Relaxed structures from a DFT study of C on In's site at the coherent twin boundary on (111) in InAs (F-43m)

They can include metastable forms and reference structures, such as a clean host or a free molecule. Learned potentials proposed many of the starting structures, and made any amorphous part.

A guest at one site (As120CIn119, charge +1), relaxed in r2SCAN:
240
Lattice="12.9594 -7.4821 0 0 14.9643 0 0 0 35.287" pbc="T T T"
In 10.909 -3.83 0.02
In 4.188 -0.051 0.02
C 0.001 0.001 -0.003
In 2.05 3.652 0.02
In 10.823 3.881 0.02
In 8.773 7.432 0.02
In 2.137 11.362 0.02
As 0.001 0.001 2.109
As 6.481 -3.741 2.632
As 10.788 -3.737 2.642
As 4.329 0.009 2.642
As 8.64 0.001 2.627
As 2.173 3.745 2.642
As 6.48 3.742 2.632
As 10.803 3.729 2.642
As 0.001 7.483 2.632
As 4.32 7.483 2.628
As 8.631 7.491 2.642
As 2.158 11.212 2.642
In 2.124 -1.225 3.369
In 0.001 2.452 3.369
In 10.837 6.257 3.369
In 8.632 -4.983 3.528
In 6.49 -1.252 3.519
In 10.801 -1.236 3.519
In 4.329 2.5 3.528
In 8.631 2.49 3.519
In 2.16 6.247 3.519
In 6.472 6.23 3.519
In 0.001 9.967 3.528
In 4.33 9.972 3.519
As 2.115 -1.219 6.042
As 0.001 2.442 6.042
As 10.847 6.263 6.042
As 8.641 -4.987 6.16
As 10.797 -1.254 6.153
As 6.476 -1.238 6.153
As 4.321 2.495 6.16
As 8.65 2.496 6.153
As 2.165 6.228 6.153
As 6.486 6.244 6.153
As 0.001 9.977 6.16
As 4.312 9.978 6.153
In 10.811 -6.24 7.017
In 4.283 -2.47 6.983
In 8.632 -2.494 7.047
In 2.151 1.243 7.017
In 10.806 1.241 7.047
In 6.485 1.256 7.047
In 0.002 4.945 6.983
In 4.33 4.988 7.047
In 8.68 5.012 6.983
In 2.156 8.724 7.047
In 6.478 8.739 7.047
In 0.001 12.483 7.017
As 4.303 -2.483 9.648
As 0.001 4.969 9.648
As 8.658 4.999 9.648
As 10.805 -6.236 9.671
As 8.635 -2.492 9.694
As 2.156 1.246 9.67
As 10.802 1.243 9.694
As 6.484 1.252 9.694
As 4.326 4.99 9.694
As 2.159 8.725 9.694
As 6.477 8.734 9.694
As 0.001 12.476 9.671
In 8.644 -4.99 10.568
In 10.809 -1.258 10.563
In 2.156 -1.244 10.57
In 6.466 -1.248 10.563
In 0 2.49 10.57
In 4.316 2.492 10.568
In 8.646 2.508 10.563
In 2.152 6.224 10.563
In 6.494 6.234 10.563
In 10.804 6.238 10.57
In 0 9.982 10.568
In 4.315 9.99 10.563
As 8.643 -4.989 13.213
As 2.16 -1.246 13.214
As 6.475 -1.249 13.209
As 10.805 -1.249 13.209
As 0.001 2.494 13.214
As 4.317 2.493 13.213
As 8.64 2.501 13.209
As 2.156 6.233 13.209
As 6.485 6.233 13.209
As 10.801 6.236 13.214
As 0.001 9.981 13.213
As 4.32 9.983 13.209
In 6.482 -3.742 14.1
In 10.8 -3.741 14.102
In 0 0.001 14.1
In 4.32 0 14.102
In 8.64 0.001 14.085
In 2.16 3.741 14.102
In 6.478 3.74 14.1
In 10.8 3.742 14.102
In 0 7.485 14.1
In 4.32 7.483 14.085
In 8.64 7.482 14.102
In 2.16 11.224 14.102
As 6.482 -3.742 16.748
As 10.8 -3.741 16.749
As 0 0 16.747
As 4.32 0 16.749
As 8.64 0 16.737
As 2.16 3.741 16.749
As 6.478 3.74 16.748
As 10.799 3.741 16.749
As 0 7.485 16.748
As 4.32 7.482 16.737
As 8.64 7.482 16.749
As 2.16 11.223 16.749
In 10.8 -6.235 17.633
In 4.321 -2.495 17.632
In 8.64 -2.491 17.632
In 2.159 1.247 17.633
In 6.482 1.245 17.632
In 10.796 1.246 17.632
In 0 4.99 17.632
In 4.319 4.991 17.632
In 8.638 4.987 17.632
In 2.162 8.728 17.632
In 6.477 8.727 17.632
In 0 12.471 17.633
As 10.8 -6.236 20.283
As 4.321 -2.495 20.282
As 8.641 -2.492 20.284
As 2.158 1.246 20.283
As 6.481 1.243 20.284
As 10.796 1.247 20.284
As 0 4.989 20.282
As 4.317 4.99 20.284
As 8.638 4.987 20.282
As 2.163 8.729 20.284
As 6.478 8.725 20.284
As -0.001 12.471 20.283
In 8.638 -4.989 21.159
In 6.478 -1.251 21.171
In 2.161 -1.249 21.165
In 10.802 -1.246 21.171
In -0.001 2.496 21.165
In 4.32 2.494 21.159
In 8.636 2.495 21.171
In 2.156 6.236 21.171
In 6.479 6.231 21.171
In 10.797 6.233 21.165
In -0.001 9.975 21.159
In 4.322 9.977 21.171
As 6.479 -1.256 23.823
As 10.806 -1.245 23.823
As -0.001 2.497 23.816
As 4.316 2.491 23.811
As 8.632 2.497 23.823
As 2.152 6.238 23.823
As 6.479 6.226 23.823
As 10.796 6.232 23.816
As -0.001 9.979 23.811
As 4.326 9.979 23.823
As 8.642 9.973 23.811
As 2.162 13.714 23.816
In 10.796 -3.742 24.703
In 4.32 0 24.703
In 8.638 -0.001 24.695
In 2.161 3.74 24.703
In 6.465 3.732 24.72
In 10.799 3.737 24.703
In -0.001 7.496 24.72
In 4.319 7.481 24.695
In 8.637 7.482 24.703
In 2.158 11.22 24.703
In 6.492 11.214 24.72
In -0.001 14.963 24.689
As 6.514 -3.762 27.389
As 10.799 -3.734 27.367
As 0 -0.001 27.351
As 4.327 -0.005 27.367
As 8.639 -0.001 27.354
As 2.16 3.748 27.367
As 6.444 3.72 27.39
As 10.792 3.735 27.367
As 0 7.521 27.39
As 4.32 7.481 27.354
As 8.632 7.477 27.367
As 2.167 11.218 27.367
In 6.491 -1.259 28.238
In 2.161 -1.249 28.217
In 10.804 -1.233 28.238
In 0 2.495 28.217
In 8.625 2.489 28.238
In 2.156 6.249 28.238
In 6.469 6.223 28.238
In 10.798 6.233 28.217
In 4.335 9.971 28.238
In 8.678 -5.011 28.298
In 4.281 2.471 28.298
In 0 10.02 28.298
As 2.177 -1.257 30.872
As 6.502 -1.261 30.887
As 10.799 -1.222 30.887
As 0 2.513 30.872
As 8.617 2.48 30.887
As 6.457 6.221 30.887
As 10.782 6.224 30.872
As 2.16 6.26 30.887
As 4.342 9.962 30.887
As 8.717 -5.034 30.975
As 4.242 2.448 30.975
As 0 10.065 30.975
In 4.34 -2.507 31.744
In 0 5.011 31.744
In 8.619 4.975 31.744
In 10.911 -6.3 31.844
In 8.664 -2.509 31.773
In 2.049 1.182 31.845
In 6.455 1.233 31.773
In 10.801 1.275 31.773
In 4.296 4.973 31.773
In 6.505 8.715 31.773
In 2.159 8.756 31.773
In 0 12.598 31.845
As 8.72 -2.551 34.418
As 4.352 -2.513 34.388
As 6.389 1.206 34.418
As 10.81 1.346 34.418
As 4.24 4.93 34.418
As 0 5.025 34.388
As 8.607 4.969 34.388
As 6.571 8.688 34.418
As 2.151 8.827 34.418
As 11.229 -6.483 34.576
As 1.731 0.999 34.577
As 0 12.966 34.576
In 6.522 -3.765 35.279
In 8.641 0.001 35.275
In 6.439 3.717 35.28
In 0.001 7.53 35.279
In 4.321 7.482 35.275
